Relaxed structures: Fm-3m Au(100) on Fm-3m SnF3(100)

9 cells of Au(100) on 2 of SnF3(100), with [01-1] along [001]; the film is strained by −0.4% and −0.4% in the plane and +0.7% along its normal. The learned potential PET-MAD placed the film on the substrate, for up to three pairs of terminations. DFT then relaxed up to 6 Å on each side of the interface, with the rest of the substrate held and the rest of the film rigid, and the same atoms of each slab alone.

The interface (Au54F60Sn20), relaxed in r2SCAN+rVV10:
134
Lattice="6.1395 6.1395 0 -6.1395 6.1395 0 0 0 46.08" pbc="T T F"
F -0.054 0.199 6.813
F -0.054 6.338 6.813
F 1.417 4.397 8.433
F 1.417 10.536 8.433
F -1.433 4.386 8.469
Sn -3.058 8.767 8.495
Sn 3.082 8.767 8.495
F -1.433 10.525 8.469
Sn -0.009 5.793 8.642
Sn -0.009 11.933 8.642
F -4.74 7.168 9.104
F -1.421 7.159 9.142
F 1.4 7.168 9.104
F 4.718 7.159 9.142
F 0.011 5.295 10.564
F -3.071 9.187 10.638
F 3.069 9.187 10.638
F 0.011 11.434 10.564
Sn 0 0 12.668
F -1.668 1.667 12.668
F 1.668 1.667 12.668
Sn -3.07 3.07 12.668
Sn 3.07 3.07 12.668
F -4.472 4.472 12.668
F -1.667 4.472 12.668
F 1.667 4.472 12.668
F 4.472 4.472 12.668
Sn 0 6.14 12.668
F -1.667 7.807 12.668
F 1.667 7.807 12.668
F -3.07 3.07 14.651
F 3.07 3.07 14.651
F 0 0 15.026
F 0 6.14 15.026
Sn 0 0 17.009
F -1.402 1.402 17.009
F 1.402 1.402 17.009
Sn -3.07 3.07 17.009
Sn 3.07 3.07 17.009
F -4.737 4.737 17.009
F -1.402 4.737 17.009
F 1.402 4.737 17.009
F 4.737 4.737 17.009
Sn 0 6.14 17.009
F -1.402 7.542 17.009
F 1.402 7.542 17.009
F 0 0 18.992
F 0 6.14 18.992
F -3.07 3.07 19.367
F 3.07 3.07 19.367
Sn 0 0 21.35
F -1.667 1.667 21.35
F 1.667 1.667 21.35
Sn -3.07 3.07 21.35
Sn 3.07 3.07 21.35
F -4.472 4.472 21.35
F -1.667 4.472 21.35
F 1.667 4.472 21.35
F 4.472 4.472 21.35
Sn 0 6.14 21.35
F -1.667 7.807 21.35
F 1.667 7.807 21.35
F 1.378 6.205 23.323
F 3.017 3.048 23.36
F 3.075 9.193 23.366
F -5.442 6.546 23.601
F -1.203 10.844 24.242
F -0.616 4.737 24.617
F -0.668 7.619 24.608
Sn 0.604 6.183 25.105
F 4.717 7.384 25.247
Sn 0.005 12.107 25.339
Sn -2.408 9.469 25.441
F 1.34 10.623 25.431
F 2.125 4.89 25.567
F 1.911 7.666 25.618
Sn -2.784 3.108 25.657
F -4.998 7.144 26.359
F -1.101 11.172 26.694
F -0.048 6.179 26.927
Au 3.076 9.175 28.638
Au 0.999 3.035 28.897
Au -1.12 5.003 28.944
Au 3.02 5.079 28.924
Au -3.096 7.126 28.899
Au 5.079 7.158 28.908
Au -1.062 9.152 28.917
Au 1.043 11.184 28.914
Au 1.097 7.234 28.952
Au -1.06 3.027 30.927
Au -3.098 5.064 30.925
Au 0.982 5.097 30.893
Au -5.146 7.117 30.9
Au -1.038 7.113 30.892
Au 3.062 7.149 30.925
Au -3.103 9.171 30.924
Au 1.016 9.189 30.929
Au -1.043 11.225 30.892
Au 0.999 3.035 32.959
Au -1.045 5.087 32.966
Au 3.041 5.079 32.956
Au -3.097 7.13 32.958
Au 0.993 7.126 32.963
Au 5.091 7.125 32.965
Au -1.055 9.174 32.957
Au 3.045 9.174 32.974
Au 0.995 11.222 32.966
Au -1.052 3.033 35.026
Au -3.098 5.08 35.026
Au 0.995 5.08 35.026
Au -5.145 7.126 35.026
Au -1.052 7.127 35.026
Au 3.041 7.127 35.026
Au -3.098 9.173 35.026
Au 0.995 9.173 35.026
Au -1.052 11.22 35.026
Au 0.988 3.023 37.111
Au -1.059 5.07 37.111
Au 3.034 5.07 37.111
Au -3.106 7.117 37.111
Au 0.988 7.117 37.111
Au 5.08 7.117 37.111
Au -1.059 9.163 37.111
Au 3.034 9.163 37.111
Au 0.988 11.21 37.111
Au -1.058 3.024 39.167
Au -3.105 5.07 39.167
Au 0.988 5.07 39.167
Au -5.151 7.117 39.167
Au -1.058 7.117 39.167
Au 3.035 7.117 39.167
Au -3.105 9.163 39.167
Au 0.988 9.163 39.167
Au -1.058 11.21 39.167

The strained slab of Fm-3m Au(100) alone (Au54), relaxed in r2SCAN+rVV10:
54
Lattice="6.1395 6.1395 0 -6.1395 6.1395 0 0 0 24" pbc="T T F"
Au 0.987 3.036 6.925
Au -1.059 5.083 6.925
Au 3.034 5.083 6.925
Au -3.106 7.129 6.925
Au 0.988 7.13 6.925
Au 5.08 7.129 6.925
Au -1.06 9.176 6.925
Au 3.034 9.176 6.925
Au 0.988 11.222 6.925
Au 0.986 0.99 8.933
Au -1.06 3.037 8.933
Au 3.033 3.037 8.933
Au -3.107 5.083 8.933
Au 0.986 5.083 8.932
Au 5.079 5.083 8.932
Au -1.06 7.13 8.932
Au 3.033 7.13 8.933
Au 0.986 9.176 8.933
Au 0.985 3.037 10.979
Au -1.062 5.083 10.979
Au 3.031 5.083 10.979
Au -3.108 7.13 10.979
Au 0.984 7.13 10.979
Au 5.078 7.13 10.979
Au -1.062 9.176 10.979
Au 3.031 9.176 10.979
Au 0.985 11.223 10.979
Au 0.983 0.989 13.039
Au -1.064 3.036 13.039
Au 3.029 3.036 13.039
Au -3.111 5.082 13.039
Au 0.983 5.083 13.039
Au 5.075 5.082 13.039
Au -1.064 7.129 13.039
Au 3.029 7.129 13.039
Au 0.982 9.175 13.039
Au 0.975 3.026 15.123
Au -1.071 5.072 15.123
Au 3.022 5.073 15.123
Au -3.118 7.119 15.123
Au 0.975 7.119 15.123
Au 5.068 7.119 15.123
Au -1.071 9.165 15.123
Au 3.022 9.165 15.123
Au 0.975 11.212 15.123
Au 0.976 0.98 17.18
Au -1.071 3.026 17.18
Au 3.022 3.026 17.18
Au -3.117 5.073 17.18
Au 0.976 5.073 17.18
Au 5.069 5.073 17.18
Au -1.071 7.119 17.18
Au 3.022 7.119 17.18
Au 0.976 9.166 17.18
